Relaxed point defects in Sr3Ge2O7 (I4/mmm)

Each is one defect in a periodic cell, named by the atoms that it adds and removes. Nearby atoms may have rearranged, and its site needn't be the most stable one. Unless it was free, the lattice is the bulk crystal's, which may come from another functional.

One O vacancy (Ge18O62Sr27), relaxed in HSE06:
107
Lattice="11.4562 0 0 0 11.4562 0 -5.7281 -5.7281 9.9481" pbc="T T T"
Sr 0 0 0
Sr 3.812 0 0
Sr 7.644 0 0
O 1.907 1.907 0
O 5.728 1.866 0
O 9.549 1.907 0
Sr 0 3.812 0
Sr 3.764 3.764 0
Sr 7.692 3.764 0
O 1.866 5.728 0
O 9.591 5.728 0
Sr 0 7.644 0
Sr 3.764 7.692 0
Sr 7.692 7.692 0
O 1.907 9.549 0
O 9.549 9.549 0
O 5.728 9.591 0
O 5.728 3.851 1.775
O 3.851 5.728 1.775
O 7.605 5.728 1.775
O 5.728 7.605 1.775
O 1.909 0 1.893
O 5.728 0 1.929
O 9.547 0 1.893
O 0 1.909 1.893
Ge 1.904 1.904 1.922
O 3.815 1.91 1.889
Ge 5.728 1.899 1.912
O 7.641 1.91 1.889
Ge 9.552 1.904 1.922
O 1.91 3.815 1.889
O 9.546 3.815 1.889
O 0 5.728 1.929
Ge 1.899 5.728 1.912
Ge 9.557 5.728 1.912
O 1.91 7.641 1.889
O 9.546 7.641 1.889
O 0 9.547 1.893
O 3.815 9.546 1.889
O 7.641 9.546 1.889
Ge 1.904 9.552 1.922
Ge 5.728 9.557 1.912
Ge 9.552 9.552 1.922
Ge 5.728 5.728 2.044
Sr 0 0 3.641
Sr 3.806 0 3.658
Sr 7.65 0 3.658
Sr 0 3.806 3.658
Sr 3.798 3.798 3.653
Sr 7.658 3.798 3.653
Sr 0 7.65 3.658
Sr 3.798 7.658 3.653
Sr 7.658 7.658 3.653
O 5.728 -1.959 3.796
O -1.913 -1.913 3.811
O 1.913 -1.913 3.811
O -1.913 1.913 3.811
O 1.913 1.913 3.811
O 5.728 1.959 3.796
O -1.959 5.728 3.796
O 1.959 5.728 3.796
O 5.728 5.728 3.849
O 0 0 6.099
O 3.815 3.815 6.137
O 7.641 3.815 6.137
O 3.815 7.641 6.137
O 7.641 7.641 6.137
O 3.769 0 6.152
O 7.687 0 6.152
O 0 3.769 6.152
O 0 7.687 6.152
Sr -1.93 -1.93 6.295
Sr 1.93 -1.93 6.295
Sr 5.728 -1.922 6.29
Sr -1.93 1.93 6.295
Sr 1.93 1.93 6.295
Sr 5.728 1.922 6.29
Sr -1.922 5.728 6.29
Sr 1.922 5.728 6.29
Sr 5.728 5.728 6.307
Ge 0 0 7.904
Ge -3.824 -3.824 8.026
Ge 0 -3.829 8.036
Ge 3.824 -3.824 8.026
Ge -3.829 0 8.036
Ge 3.829 0 8.036
O 5.728 0 8.019
Ge -3.824 3.824 8.026
Ge 0 3.829 8.036
Ge 3.824 3.824 8.026
O 0 5.728 8.019
O -1.913 -3.818 8.059
O 1.913 -3.818 8.059
O 5.728 -3.819 8.055
O -3.818 -1.913 8.059
O 3.818 -1.913 8.059
O -3.818 1.913 8.059
O 3.818 1.913 8.059
O -1.913 3.818 8.059
O 1.913 3.818 8.059
O 5.728 3.819 8.055
O -3.819 5.728 8.055
O 3.819 5.728 8.055
O 0 -1.877 8.173
O -1.877 0 8.173
O 1.877 0 8.173
O 0 1.877 8.173
